Relaxed structures from a DFT study of interstitial Hf near the interface of monoclinic HfO2(001) on amorphous SiO2

They can include metastable forms and reference structures, such as a clean host or a free molecule. Learned potentials proposed many of the starting structures, and made any amorphous part.

A periodic cell (Hf51O178Si39, charge +4), relaxed in r2SCAN:
268
Lattice="11.4649 0 0 0.1224 11.5557 0 0 0 26.6217" pbc="T T T"
O 3.043 8.656 0.022
O 10.47 1.816 0.113
O 8.885 7.804 0.117
O 0.335 4.17 0.156
O 1.385 6.731 0.261
O 0.646 9.204 0.414
O 9.248 5.153 0.499
O 7.516 0.415 0.589
O 1.882 0.223 0.71
O 2.745 2.575 0.663
O 5.696 6.752 0.695
Hf 3.733 6.684 0.898
Hf 5.908 11.301 0.88
Hf 0.823 2.33 1.101
Hf 7.536 4.32 1.15
Hf 10.222 9.069 1.159
Hf 9.213 0.778 1.445
Hf 4.533 3.028 1.538
Hf 2.482 9.971 1.536
Hf 0.274 5.593 1.687
Hf 7.046 7.768 1.653
O 8.348 2.684 1.818
O 3.719 4.901 1.829
O 6.19 9.569 1.895
O 10.732 7.29 1.953
O 5.529 1.361 2.425
O 10.255 10.661 2.439
O 7.809 5.978 2.503
O 3.384 8.241 2.526
O 4.067 10.855 2.521
O 0.986 3.714 2.566
O 11.094 1.53 2.652
O 6.235 3.938 2.735
O 8.726 8.609 2.746
O 1.746 6.207 2.894
O 1.306 9.745 3.137
O 8.209 0.494 3.282
O 3.587 2.777 3.335
O 10.451 5.085 3.263
O 5.996 7.468 3.4
Hf 7.2 2.253 3.723
Hf 4.956 9.217 3.704
Hf 2.68 4.581 3.797
Hf 9.56 6.885 3.766
Hf 0.34 11.476 3.838
Hf 4.06 0.927 4.091
Hf 10.948 3.303 4.191
Hf 6.394 5.592 4.208
Hf 1.863 7.868 4.174
Hf 8.679 10.227 4.184
O 2.018 0.652 4.304
O 8.956 2.943 4.482
O 4.398 5.31 4.513
O 11.297 7.542 4.535
O 6.71 9.927 4.484
O 5.952 1.246 5.052
O 1.395 3.574 5.133
O 8.309 5.868 5.13
O 3.741 8.193 5.132
O 10.587 10.495 5.103
O 11.237 1.4 5.345
O 6.694 3.709 5.346
O 4.428 10.656 5.258
O 2.139 6.053 5.434
O 9.025 8.329 5.392
O 3.667 1.923 5.909
O 10.579 4.309 5.95
O 1.421 8.971 5.858
O 6.032 6.546 6.026
O 8.321 11.227 5.958
Hf 1.668 1.683 6.346
Hf 6.317 10.891 6.348
Hf 8.558 3.991 6.387
Hf 4.013 6.287 6.43
Hf 10.914 8.552 6.394
Hf 9.944 0.363 6.808
Hf 5.389 2.682 6.769
Hf 7.765 7.285 6.843
Hf 3.17 9.591 6.769
Hf 0.847 5.001 6.858
O 2.194 11.38 7.022
O 6.771 9.061 7.112
O 9.035 2.182 7.153
O 4.446 4.466 7.155
O 11.398 6.799 7.238
O 6.268 0.969 7.68
O 1.719 3.261 7.725
O 10.935 10.199 7.668
O 8.639 5.573 7.777
O 4.065 7.891 7.765
O 4.82 10.459 7.914
O 0.159 1.215 7.962
O 7.064 3.554 7.998
O 9.413 8.118 8.045
O 2.515 5.83 8.067
O 4.331 2.363 8.537
O 2.05 9.218 8.484
O 8.886 0.027 8.556
O 11.217 4.641 8.625
O 6.719 6.966 8.689
Hf 1.144 11.04 8.918
Hf 7.957 1.82 8.967
Hf 3.389 4.141 9.041
Hf 5.719 8.744 8.985
Hf 10.281 6.45 9.12
Hf 4.749 0.536 9.333
Hf 0.205 2.827 9.428
Hf 9.431 9.748 9.42
Hf 7.144 5.144 9.499
Hf 2.548 7.489 9.51
O 2.755 0.194 9.67
O 7.434 9.492 9.732
O 9.682 2.383 9.894
O 5.144 4.805 9.91
O 0.583 7.021 9.947
O 11.323 10.072 10.229
O 6.639 0.796 10.288
O 2.074 3.126 10.322
O 9.026 5.321 10.414
O 4.494 7.677 10.406
O 5.179 10.185 10.527
O 0.509 0.933 10.562
O 7.384 3.24 10.571
O 2.893 5.551 10.69
O 9.739 7.883 10.722
O 4.359 1.587 11.078
O 2.172 8.774 11.116
O 9.021 10.891 11.165
O 11.3 3.805 11.286
O 6.761 6.04 11.529
Hf 2.356 1.158 11.567
Hf 7.101 10.425 11.64
Hf 9.263 3.567 11.653
Hf 4.75 5.845 11.713
Hf 0.163 8.198 11.745
Hf 6.165 2.151 11.857
Hf 3.92 9.403 11.939
Hf 10.804 11.487 11.877
Hf 1.591 4.543 12.098
O 3.073 11.078 12.345
Hf 8.433 6.981 12.428
O 7.537 8.704 12.359
O 5.041 3.804 12.585
O 1.506 6.828 12.619
O 11.062 9.78 12.732
O 9.684 1.61 12.823
O 7.258 0.617 12.913
O 2.573 2.835 12.871
O 4.059 7.621 13.015
O 7.655 3.018 13.09
O 9.375 4.908 13.124
O 5.494 10.452 13.13
O 0.766 0.636 13.154
O 10.505 7.038 13.173
O 3.308 5.324 13.362
O 4.812 1.527 13.619
Si 4.01 3.026 13.623
Si 8.3 1.65 13.696
O 0.486 4.732 13.69
Si 2.755 6.834 13.651
Si 10.615 5.565 13.969
O 1.663 9.835 14.298
Si 5.195 11.548 14.296
O 8.045 6.92 14.375
Si 0.897 11.3 14.5
O 10.833 11.044 15.038
O 2.345 7.409 15.107
O 3.811 3.307 15.165
O 3.973 11.001 15.159
O 8.259 1.625 15.318
O 6.186 0.221 15.43
O 8.981 9.125 15.481
O 10.446 5.458 15.567
Si 1.635 8.802 15.564
O 1.574 0.433 15.75
Si 8.199 7.711 15.761
O 11.536 8.645 15.922
Si 10.365 9.782 15.963
Si 6.926 1.378 16.267
O 6.066 2.761 16.403
O 6.751 7.998 16.397
Si 2.927 11.119 16.37
Si 4.642 3.547 16.526
O 4.709 5.156 16.658
O 2.427 9.606 16.746
O 8.96 6.926 16.984
Si 10.215 5.921 17.094
O 10.21 10.332 17.464
O 4.526 7.715 17.568
O 3.425 0.318 17.656
O 3.751 2.951 17.739
O 11.511 6.705 17.67
O 7.164 0.8 17.767
Si 4.124 6.156 17.802
Si 6.018 8.348 17.775
O 2.537 6.034 17.989
O 6.217 9.937 17.988
O 10 4.705 18.186
Si 3.111 1.68 18.472
O 1.525 1.805 18.711
Si 1.181 6.404 18.766
Si 7.03 11.089 18.768
Si 10.077 10.603 19.029
O 4.856 5.618 19.142
O 6.541 7.672 19.172
O 10.771 0.394 19.406
O 8.484 10.689 19.383
Si 10.692 4.429 19.648
O 0.662 5.183 19.695
O 1.399 7.707 19.703
Si 0.359 1.539 19.803
O 3.838 1.565 19.935
O 10.803 9.419 19.878
O 10.965 2.875 19.998
Si 5.994 6.382 19.974
O 6.01 11.434 20.021
O 7.236 5.394 20.233
Si 0.736 8.914 20.503
O 1.874 10.123 20.534
Si 4.909 0.823 20.835
O 9.752 4.983 20.854
O 1.176 1.071 21.183
Si 8.261 5.063 21.426
O 5.239 6.74 21.391
Si 2.026 11.273 21.641
O 5.832 1.68 21.823
O 3.648 0.002 21.982
O 7.808 3.614 22.063
O 5.244 4.151 22.065
O 0.452 8.516 22.067
Si 6.353 3.067 22.505
Si 4.878 5.659 22.531
O 8.121 6.278 22.524
O 1.432 10.707 23.041
O 3.379 5.558 23.105
Si 0.603 9.332 23.442
O 5.712 10.566 23.37
Si 4.39 11.43 23.631
O 5.8 6.029 23.81
Si 7.239 6.738 23.803
O 7.061 8.333 24.019
O 4.339 1.436 24.097
O 6.425 2.875 24.137
O 10.658 9.759 24.116
O 8.173 10.655 24.326
O 10.049 0.779 24.377
Si 6.761 9.87 24.433
O 1.449 4.767 24.519
O 10.567 3.465 24.603
Si 3.054 5.001 24.59
O 1.333 8.383 24.556
Si 9.682 10.835 24.824
O 3.36 10.945 24.779
O 3.824 3.571 25.001
Si 10.832 1.951 25.124
O 7.965 6.071 25.093
O 0.992 1.805 25.243
Si 5.248 2.724 25.232
Si 11.489 4.67 25.224
O 10.665 6.099 25.262
Hf 2.816 1.169 25.671
O 3.538 6.037 25.695
O 6.079 10.127 25.878
Si 9.229 6.339 26.023
Si 1.558 8.16 26.128
O 4.857 1.499 26.434
O 9.791 10.665 26.462
O 5.973 3.618 26.59

A periodic cell (Hf51O178Si39, charge +3, net moment 1 μB), relaxed in r2SCAN:
268
Lattice="11.4649 0 0 0.1224 11.5557 0 0 0 26.6217" pbc="T T T"
O 0.427 4.128 0.041
O 10.45 1.842 0.112
O 7.868 8.832 0.057
O 1.248 6.703 0.156
O 6.159 4.092 0.273
O 9.646 5.371 0.516
O 5.398 7.123 0.535
O 0.627 9.301 0.49
O 7.416 0.246 0.596
O 2.771 2.706 0.639
Hf 3.526 6.668 0.77
O 1.63 0.454 0.993
Hf 9.986 9.057 1.008
Hf 5.71 11.527 1.092
Hf 0.73 2.377 1.181
Hf 7.784 4.475 1.215
Hf 9.123 0.782 1.402
Hf 4.703 3.333 1.456
Hf 2.455 10.016 1.466
Hf 0.111 5.625 1.612
Hf 6.789 7.91 1.624
O 8.368 2.693 1.813
O 3.771 5.059 1.948
O 5.913 9.703 1.869
O 10.654 7.403 1.99
O 5.506 1.517 2.382
O 7.731 6.169 2.399
O 10.176 10.712 2.407
O 3.275 8.38 2.487
O 0.894 3.826 2.56
O 3.951 11.043 2.617
O 10.968 1.646 2.688
O 8.587 8.688 2.674
O 6.342 4.028 2.821
O 1.658 6.296 2.818
O 1.298 9.866 3.147
O 8.109 0.547 3.25
O 10.303 5.14 3.22
O 3.581 2.911 3.28
O 5.829 7.551 3.415
Hf 7.18 2.333 3.748
Hf 9.481 7.002 3.716
Hf 4.825 9.339 3.73
Hf 2.62 4.685 3.768
Hf 0.266 11.535 3.779
Hf 3.936 1.093 4.082
Hf 1.762 7.965 4.113
Hf 8.618 10.295 4.127
Hf 10.88 3.383 4.191
Hf 6.307 5.698 4.2
O 1.916 0.803 4.322
O 6.625 10.014 4.442
O 8.898 3.017 4.511
O 11.219 7.61 4.53
O 4.336 5.359 4.558
O 5.86 1.34 5.025
O 1.322 3.656 5.115
O 8.22 5.956 5.086
O 3.635 8.271 5.114
O 10.519 10.574 5.066
O 11.146 1.482 5.34
O 4.345 10.749 5.284
O 6.635 3.791 5.387
O 2.062 6.13 5.399
O 8.949 8.417 5.353
O 1.343 9.047 5.843
O 3.582 2.035 5.92
O 10.508 4.413 5.935
O 8.252 11.32 5.908
O 5.956 6.638 6.032
Hf 1.575 1.762 6.329
Hf 6.247 10.981 6.312
Hf 8.488 4.079 6.385
Hf 3.93 6.368 6.414
Hf 10.848 8.63 6.368
Hf 3.091 9.673 6.746
Hf 9.87 0.44 6.767
Hf 5.321 2.771 6.753
Hf 0.781 5.086 6.83
Hf 7.695 7.374 6.814
O 2.122 11.462 7.01
O 8.97 2.264 7.142
O 6.716 9.155 7.092
O 4.385 4.555 7.162
O 11.334 6.883 7.226
O 10.867 10.286 7.639
O 6.204 1.056 7.652
O 1.652 3.351 7.716
O 3.998 7.98 7.748
O 8.576 5.668 7.755
O 0.09 1.298 7.949
O 4.76 10.539 7.903
O 7.011 3.639 8.001
O 2.446 5.919 8.038
O 9.349 8.202 8.022
O 8.808 0.095 8.524
O 4.281 2.448 8.543
O 1.979 9.301 8.47
O 11.151 4.72 8.606
O 6.661 7.05 8.669
Hf 7.899 1.896 8.943
Hf 1.08 11.125 8.895
Hf 3.33 4.225 9.016
Hf 5.659 8.827 8.957
Hf 10.222 6.53 9.097
Hf 4.69 0.61 9.309
Hf 0.153 2.908 9.405
Hf 9.374 9.832 9.389
Hf 7.093 5.228 9.473
Hf 2.489 7.572 9.48
O 2.695 0.269 9.654
O 7.383 9.544 9.729
O 9.63 2.45 9.87
O 5.094 4.898 9.879
O 0.528 7.098 9.924
O 11.262 10.148 10.2
O 6.585 0.86 10.258
O 2.026 3.194 10.311
O 8.973 5.386 10.388
O 4.436 7.753 10.381
O 7.329 3.311 10.55
O 5.127 10.255 10.505
O 0.456 1.01 10.551
O 2.836 5.627 10.649
O 9.688 7.941 10.713
O 4.308 1.632 11.074
O 2.114 8.848 11.095
O 8.969 10.964 11.139
O 11.251 3.881 11.26
O 6.718 6.127 11.517
Hf 2.304 1.226 11.555
Hf 9.212 3.633 11.618
Hf 7.055 10.479 11.62
Hf 4.707 5.926 11.669
Hf 0.113 8.253 11.726
Hf 6.122 2.208 11.823
Hf 3.863 9.475 11.912
Hf 10.756 11.548 11.854
Hf 1.556 4.605 12.06
O 3.015 11.144 12.332
Hf 8.398 7.048 12.429
O 7.519 8.779 12.382
O 5.004 3.872 12.508
O 1.465 6.89 12.588
O 11.005 9.835 12.703
O 9.641 1.675 12.787
O 7.215 0.676 12.879
O 2.541 2.901 12.864
O 4.013 7.703 12.994
O 7.609 3.079 13.063
O 9.342 4.957 13.097
O 5.445 10.524 13.089
O 0.709 0.675 13.152
O 10.474 7.085 13.171
O 3.279 5.397 13.299
O 4.784 1.608 13.612
Si 3.995 3.116 13.577
Si 2.716 6.896 13.615
Si 8.258 1.709 13.658
O 0.463 4.786 13.658
Si 10.582 5.599 13.949
Si 5.032 0.058 14.261
O 1.61 9.85 14.273
O 8.055 6.941 14.386
Si 0.842 11.316 14.485
O 10.779 11.044 15.015
O 3.89 3.514 15.093
O 2.309 7.431 15.085
O 3.916 11.068 15.097
O 8.228 1.666 15.275
O 6.156 0.241 15.39
O 10.415 5.418 15.543
Si 1.606 8.824 15.548
O 8.94 9.124 15.558
O 1.515 0.435 15.746
Si 8.215 7.673 15.806
O 11.514 8.661 15.931
Si 10.339 9.798 15.975
Si 6.916 1.378 16.239
Si 2.902 11.148 16.34
O 6.032 2.736 16.428
Si 4.648 3.591 16.51
O 6.762 7.831 16.47
O 2.432 9.622 16.707
O 4.836 5.168 16.79
O 9.03 6.904 17.007
Si 10.26 5.866 17.085
O 10.243 10.392 17.458
O 3.442 0.336 17.603
O 3.601 2.99 17.575
O 0.135 6.608 17.605
O 7.238 0.767 17.7
O 4.559 7.713 17.684
Si 6.072 8.302 17.835
Si 4.194 6.145 17.918
O 6.34 9.885 17.905
O 2.609 5.974 18.035
O 10.047 4.655 18.189
Si 3.141 1.71 18.421
Si 7.084 11.069 18.712
O 1.569 1.733 18.761
Si 1.226 6.344 18.756
Si 10.103 10.579 19.036
O 4.893 5.653 19.298
O 6.589 7.681 19.27
O 8.515 10.678 19.377
O 10.81 0.335 19.472
Si 10.751 4.351 19.646
O 0.707 5.125 19.685
O 1.399 7.655 19.678
O 4.054 1.736 19.753
O 10.784 9.327 19.818
Si 0.422 1.459 19.87
O 6.028 11.391 19.894
O 11.025 2.808 20.015
Si 6.077 6.389 20.095
O 7.324 5.395 20.324
Si 0.74 8.889 20.447
O 1.831 10.101 20.435
Si 4.871 0.739 20.708
O 9.821 4.893 20.867
O 1.221 0.98 21.239
Si 8.351 4.942 21.476
Si 2.235 11.204 21.549
O 3.845 11.467 21.541
O 5.411 6.694 21.576
O 5.843 1.556 21.72
O 7.872 3.464 22.037
O 5.332 4.053 22.042
O 0.495 8.525 22.024
Si 6.403 2.897 22.38
Si 5.035 5.531 22.628
O 8.271 6.045 22.691
O 1.84 10.563 23.032
O 3.537 5.459 23.199
Si 0.769 9.35 23.369
O 5.97 5.716 23.946
O 6.359 2.514 24.009
Si 7.379 6.476 23.965
O 10.892 9.972 23.993
O 7.112 8.066 24.152
O 9.885 0.794 24.337
O 1.556 4.357 24.302
O 4.309 0.604 24.351
O 8.335 10.309 24.431
O 10.642 3.253 24.489
Si 3.115 4.638 24.521
O 1.304 8.358 24.539
O 3.758 3.061 24.611
Si 5.059 2.078 24.789
O 10.81 5.761 24.771
Si 9.811 10.812 24.803
Si 4.502 10.567 24.921
Si 0.157 4.414 25.046
Si 10.826 1.802 25.123
O 0.974 1.509 25.221
Si 7.375 9.271 25.18
O 8.155 6.027 25.321
O 5.972 10.128 25.426
Si 9.683 6.312 25.784
O 3.498 5.413 25.855
Hf 2.739 1.223 26.001
O 10.106 7.834 26.008
Si 1.34 8.189 26.131
O 5.014 1.731 26.398
O 9.938 10.792 26.431
O 3.854 10.955 26.449
O 2.901 8.567 26.559

A periodic cell (Hf51O178Si39, charge +2), relaxed in r2SCAN:
268
Lattice="11.4649 0 0 0.1224 11.5557 0 0 0 26.6217" pbc="T T T"
O 0.477 4.068 0.049
O 1.245 6.698 0.144
O 7.867 8.821 0.093
O 10.365 1.844 0.152
O 6.162 4.133 0.286
O 9.642 5.313 0.483
O 0.607 9.289 0.507
O 7.376 0.188 0.638
O 5.383 7.095 0.585
O 2.795 2.445 0.688
Hf 3.505 6.676 0.83
Hf 9.983 9.015 1.005
Hf 5.629 11.459 1.028
Hf 0.716 2.223 1.22
Hf 7.789 4.451 1.228
Hf 9.068 0.743 1.427
Hf 4.734 3.276 1.467
Hf 2.406 10.031 1.526
Hf 0.127 5.561 1.594
Hf 6.789 7.885 1.649
O 1.255 0.303 1.655
O 8.289 2.647 1.825
O 3.729 4.98 1.91
O 5.894 9.667 1.883
O 10.648 7.343 1.976
O 5.487 1.457 2.377
O 7.732 6.13 2.416
O 10.132 10.671 2.397
O 0.916 3.75 2.549
O 3.278 8.341 2.512
O 3.946 10.998 2.645
O 10.823 1.705 2.731
O 8.597 8.636 2.692
O 6.315 3.997 2.829
O 1.665 6.249 2.803
O 10.311 5.09 3.194
O 1.282 9.74 3.23
O 8.106 0.522 3.289
O 3.606 2.879 3.302
O 5.843 7.521 3.442
Hf 7.175 2.299 3.745
Hf 9.497 6.957 3.71
Hf 4.835 9.309 3.74
Hf 0.338 11.542 3.654
Hf 2.622 4.63 3.757
Hf 3.956 1.055 4.08
Hf 1.776 7.91 4.126
Hf 8.66 10.262 4.12
Hf 10.879 3.34 4.178
Hf 6.311 5.662 4.206
O 1.941 0.77 4.377
O 6.642 9.983 4.449
O 8.88 3.016 4.512
O 4.333 5.348 4.542
O 11.228 7.548 4.539
O 5.867 1.304 5.037
O 10.561 10.553 5.022
O 1.321 3.622 5.115
O 8.226 5.924 5.093
O 3.653 8.231 5.133
O 11.163 1.46 5.326
O 4.358 10.713 5.3
O 6.625 3.766 5.394
O 2.067 6.077 5.406
O 8.96 8.383 5.356
O 3.595 2.01 5.931
O 10.508 4.389 5.943
O 1.365 8.966 5.886
O 8.277 11.273 5.919
O 5.964 6.597 6.048
Hf 1.583 1.727 6.318
Hf 6.269 10.948 6.304
Hf 8.494 4.051 6.377
Hf 3.933 6.342 6.41
Hf 10.86 8.608 6.352
Hf 9.902 0.408 6.723
Hf 5.325 2.741 6.75
Hf 3.103 9.641 6.748
Hf 0.779 5.056 6.818
Hf 7.707 7.346 6.806
O 2.134 11.429 7.024
O 8.978 2.23 7.128
O 6.721 9.12 7.097
O 4.386 4.526 7.161
O 11.33 6.855 7.23
O 10.885 10.264 7.628
O 6.216 1.03 7.656
O 1.657 3.333 7.718
O 8.581 5.647 7.76
O 4.008 7.952 7.761
O 0.101 1.278 7.944
O 4.776 10.513 7.912
O 7.024 3.615 8.002
O 2.451 5.902 8.043
O 9.355 8.185 8.025
O 8.833 0.075 8.515
O 1.999 9.284 8.49
O 4.291 2.427 8.552
O 11.155 4.7 8.615
O 6.673 7.031 8.679
Hf 7.917 1.866 8.926
Hf 1.091 11.103 8.888
Hf 3.333 4.204 9.007
Hf 5.669 8.804 8.955
Hf 10.231 6.513 9.088
Hf 4.704 0.587 9.302
Hf 0.163 2.887 9.393
Hf 9.379 9.82 9.373
Hf 7.101 5.203 9.46
Hf 2.497 7.551 9.475
O 2.706 0.25 9.661
O 7.39 9.536 9.726
O 9.641 2.433 9.869
O 5.099 4.885 9.877
O 0.533 7.087 9.926
O 11.264 10.126 10.199
O 6.595 0.841 10.258
O 2.031 3.175 10.311
O 8.975 5.372 10.391
O 4.44 7.734 10.39
O 0.463 0.989 10.544
O 7.339 3.291 10.545
O 5.136 10.236 10.512
O 2.838 5.606 10.651
O 9.689 7.923 10.719
O 4.319 1.614 11.077
O 2.119 8.838 11.102
O 8.973 10.953 11.137
O 11.258 3.865 11.261
Hf 2.313 1.212 11.545
O 6.722 6.112 11.519
Hf 9.219 3.623 11.607
Hf 7.06 10.469 11.616
Hf 4.712 5.918 11.66
Hf 0.116 8.249 11.718
Hf 6.13 2.198 11.812
Hf 10.758 11.537 11.843
Hf 3.863 9.468 11.913
Hf 1.559 4.593 12.053
O 3.024 11.139 12.347
Hf 8.402 7.036 12.408
O 7.519 8.766 12.375
O 5.008 3.861 12.504
O 1.464 6.886 12.588
O 11.015 9.833 12.707
O 9.645 1.663 12.79
O 7.219 0.669 12.883
O 2.544 2.892 12.858
O 4.016 7.705 13.003
O 0.711 0.679 13.143
O 7.613 3.074 13.058
O 9.346 4.951 13.091
O 5.453 10.515 13.101
O 10.475 7.082 13.17
O 3.282 5.396 13.297
O 4.785 1.602 13.616
Si 3.998 3.106 13.567
Si 2.717 6.895 13.611
Si 8.26 1.706 13.655
O 0.468 4.782 13.659
Si 10.585 5.596 13.939
Si 5.037 0.055 14.264
O 1.616 9.864 14.275
O 8.044 6.944 14.374
Si 0.846 11.328 14.477
O 10.787 11.063 15.024
O 3.879 3.515 15.081
O 2.308 7.44 15.081
O 3.929 11.067 15.118
O 8.228 1.678 15.276
O 6.156 0.258 15.398
O 10.405 5.422 15.534
Si 1.607 8.835 15.544
O 8.946 9.141 15.517
O 1.522 0.455 15.733
Si 8.21 7.699 15.777
O 11.513 8.675 15.926
Si 10.337 9.809 15.966
Si 6.909 1.406 16.235
Si 2.897 11.163 16.343
O 6.029 2.77 16.411
Si 4.639 3.615 16.492
O 6.766 7.895 16.455
O 2.42 9.639 16.711
O 4.816 5.198 16.761
O 9.021 6.935 16.985
Si 10.247 5.894 17.066
O 10.208 10.376 17.459
O 3.413 0.363 17.614
O 3.597 3.019 17.565
O 0.126 6.634 17.581
O 4.55 7.753 17.638
O 7.213 0.82 17.711
Si 6.054 8.363 17.809
Si 4.187 6.188 17.885
O 6.302 9.949 17.891
O 2.603 6.024 18.019
O 10.028 4.697 18.182
Si 3.117 1.748 18.415
O 1.539 1.8 18.736
Si 1.215 6.388 18.736
Si 7.048 11.12 18.72
Si 10.075 10.618 19.031
O 4.893 5.706 19.264
O 6.554 7.761 19.255
O 10.778 0.394 19.417
O 8.485 10.722 19.374
Si 10.736 4.412 19.639
O 1.369 7.71 19.644
O 0.704 5.165 19.665
Si 0.386 1.516 19.84
O 4.024 1.783 19.751
O 10.76 9.391 19.85
O 5.989 11.435 19.904
O 10.987 2.864 20.005
Si 6.057 6.46 20.076
O 7.326 5.494 20.287
O 1.812 10.146 20.43
Si 0.725 8.93 20.451
Si 4.836 0.795 20.723
O 9.823 4.999 20.853
O 1.177 1.038 21.205
Si 8.345 5.051 21.451
O 5.378 6.752 21.549
Si 2.178 11.261 21.547
O 3.788 11.546 21.552
O 5.832 1.629 21.702
O 7.885 3.553 21.967
O 5.344 4.121 22.009
O 0.514 8.529 22.02
Si 6.427 2.972 22.337
Si 5.028 5.588 22.611
O 8.232 6.161 22.658
O 1.69 10.659 23.011
O 3.533 5.48 23.189
Si 0.712 9.376 23.372
O 5.961 5.775 23.925
O 10.76 9.89 23.942
O 6.471 2.62 23.967
Si 7.359 6.559 23.968
O 7.034 8.128 24.229
O 4.444 0.691 24.329
O 9.904 0.749 24.349
O 1.622 4.267 24.329
O 10.762 3.148 24.48
Si 3.161 4.671 24.534
O 8.229 10.37 24.492
O 3.863 3.099 24.634
O 1.284 8.424 24.556
Si 5.222 2.105 24.784
O 10.835 5.677 24.765
Si 4.418 10.41 24.76
Si 9.75 10.774 24.807
Si 0.21 4.348 25.068
Si 10.815 1.729 25.201
O 8.175 6.039 25.267
Si 7.276 9.338 25.275
O 0.939 1.339 25.482
O 5.883 10.188 25.622
Hf 2.885 1.342 25.727
Si 9.701 6.268 25.758
O 3.503 5.461 25.857
O 10.115 7.788 25.999
Si 1.35 8.201 26.145
O 5.143 1.791 26.387
O 9.926 10.751 26.425
O 3.659 11.143 26.498
O 2.895 8.577 26.606
